Relaxed structures: SrSn3Ti4O12

A uniaxial stress strained SrSn3Ti4O12 along [010]. Positive strain is tensile. Indices refer to the conventional cell of the ordered crystal (Amm2). On the tetragonal axes of the simpler crystal in which Sr and Sn aren't told apart, [010] is of the type <100>. The atoms and the rest of the lattice relaxed, so that the only stress is the imposed one.

SrSn3Ti4O12 (Amm2), -0.5% uniaxial strain along [010], relaxed in r2SCAN (VASP):
{"group": "Amm2", "cell": {"a": 7.64, "b": 7.555, "c": 9.249}, "sites": [["O", "4c", 0.2532, 0, 0.684], ["O", "4c", 0.2558, 0, 0.2066], ["O", "4d", 0, 0.2355, 0.6996], ["O", "4e", 0.5, 0.2439, 0.6947], ["O", "8f", 0.2363, 0.227, 0.9426], ["Sn", "2a", 0, 0, 0.5439], ["Sn", "2b", 0.5, 0, 0.0515], ["Sn", "2b", 0.5, 0, 0.5484], ["Sr", "2a", 0, 0, 0.0184], ["Ti", "8f", 0.2474, 0.2498, 0.757]]}

SrSn3Ti4O12 (Amm2), -0.5% uniaxial strain along [010], relaxed in PBEsol (VASP):
{"group": "Amm2", "cell": {"a": 7.611, "b": 7.537, "c": 9.057}, "sites": [["O", "4c", 0.2529, 0, 0.6846], ["O", "4c", 0.2545, 0, 0.2076], ["O", "4d", 0, 0.2367, 0.7009], ["O", "4e", 0.5, 0.2443, 0.6948], ["O", "8f", 0.2389, 0.2282, 0.9464], ["Sn", "2a", 0, 0, 0.5394], ["Sn", "2b", 0.5, 0, 0.0453], ["Sn", "2b", 0.5, 0, 0.5429], ["Sr", "2a", 0, 0, 0.0175], ["Ti", "8f", 0.2481, 0.25, 0.7559]]}

SrSn3Ti4O12 (Amm2), -1% uniaxial strain along [010], relaxed in r2SCAN (VASP):
{"group": "Amm2", "cell": {"a": 7.651, "b": 7.517, "c": 9.285}, "sites": [["O", "4c", 0.2535, 0, 0.6831], ["O", "4c", 0.2555, 0, 0.2062], ["O", "4d", 0, 0.2351, 0.7001], ["O", "4e", 0.5, 0.244, 0.6952], ["O", "8f", 0.2362, 0.2267, 0.9422], ["Sn", "2a", 0, 0, 0.544], ["Sn", "2b", 0.5, 0, 0.0518], ["Sn", "2b", 0.5, 0, 0.5485], ["Sr", "2a", 0, 0, 0.0189], ["Ti", "8f", 0.2473, 0.2495, 0.7573]]}

SrSn3Ti4O12 (Amm2), -1% uniaxial strain along [010], relaxed in PBEsol (VASP):
{"group": "Amm2", "cell": {"a": 7.617, "b": 7.499, "c": 9.106}, "sites": [["O", "4c", 0.2531, 0, 0.6836], ["O", "4c", 0.2542, 0, 0.2071], ["O", "4d", 0, 0.2363, 0.7012], ["O", "4e", 0.5, 0.2444, 0.6953], ["O", "8f", 0.2387, 0.2278, 0.9458], ["Sn", "2a", 0, 0, 0.5397], ["Sn", "2b", 0.5, 0, 0.0458], ["Sn", "2b", 0.5, 0, 0.5432], ["Sr", "2a", 0, 0, 0.0183], ["Ti", "8f", 0.248, 0.2497, 0.7564]]}

SrSn3Ti4O12 (Amm2), -1.5% uniaxial strain along [010], relaxed in r2SCAN (VASP):
{"group": "Amm2", "cell": {"a": 7.663, "b": 7.479, "c": 9.321}, "sites": [["O", "4c", 0.2537, 0, 0.6822], ["O", "4c", 0.2551, 0, 0.2057], ["O", "4d", 0, 0.2347, 0.7005], ["O", "4e", 0.5, 0.244, 0.6957], ["O", "8f", 0.236, 0.2264, 0.9418], ["Sn", "2a", 0, 0, 0.5442], ["Sn", "2b", 0.5, 0, 0.0522], ["Sn", "2b", 0.5, 0, 0.5486], ["Sr", "2a", 0, 0, 0.0194], ["Ti", "8f", 0.2472, 0.2492, 0.7576]]}

SrSn3Ti4O12 (Amm2), -1.5% uniaxial strain along [010], relaxed in PBEsol (VASP):
{"group": "Amm2", "cell": {"a": 7.623, "b": 7.462, "c": 9.157}, "sites": [["O", "4c", 0.2533, 0, 0.6827], ["O", "4c", 0.2539, 0, 0.2065], ["O", "4d", 0, 0.236, 0.7016], ["O", "4e", 0.5, 0.2444, 0.6957], ["O", "8f", 0.2385, 0.2275, 0.9452], ["Sn", "2a", 0, 0, 0.5401], ["Sn", "2b", 0.5, 0, 0.0464], ["Sn", "2b", 0.5, 0, 0.5435], ["Sr", "2a", 0, 0, 0.0191], ["Ti", "8f", 0.2479, 0.2494, 0.7569]]}

SrSn3Ti4O12 (Amm2), -1.5% uniaxial strain along [010], other dimensions held, relaxed in r2SCAN (VASP):
{"group": "Amm2", "cell": {"a": 7.63, "b": 7.479, "c": 9.21}, "sites": [["O", "4c", 0.2544, 0, 0.6828], ["O", "4c", 0.2546, 0, 0.2057], ["O", "4d", 0, 0.234, 0.7011], ["O", "4e", 0.5, 0.2448, 0.6948], ["O", "8f", 0.2372, 0.2275, 0.9442], ["Sn", "2a", 0, 0, 0.5422], ["Sn", "2b", 0.5, 0, 0.049], ["Sn", "2b", 0.5, 0, 0.546], ["Sr", "2a", 0, 0, 0.018], ["Ti", "8f", 0.2477, 0.2496, 0.7574]]}

SrSn3Ti4O12 (Amm2), -1.5% uniaxial strain along [010], other dimensions held, relaxed in PBEsol (VASP):
{"group": "Amm2", "cell": {"a": 7.605, "b": 7.462, "c": 9.008}, "sites": [["O", "4c", 0.2534, 0, 0.207], ["O", "4c", 0.2538, 0, 0.683], ["O", "4d", 0, 0.2351, 0.7024], ["O", "4e", 0.5, 0.2449, 0.6953], ["O", "8f", 0.2399, 0.2282, 0.9481], ["Sn", "2a", 0, 0, 0.5376], ["Sn", "2b", 0.5, 0, 0.0425], ["Sn", "2b", 0.5, 0, 0.5403], ["Sr", "2a", 0, 0, 0.017], ["Ti", "8f", 0.2484, 0.2497, 0.7562]]}
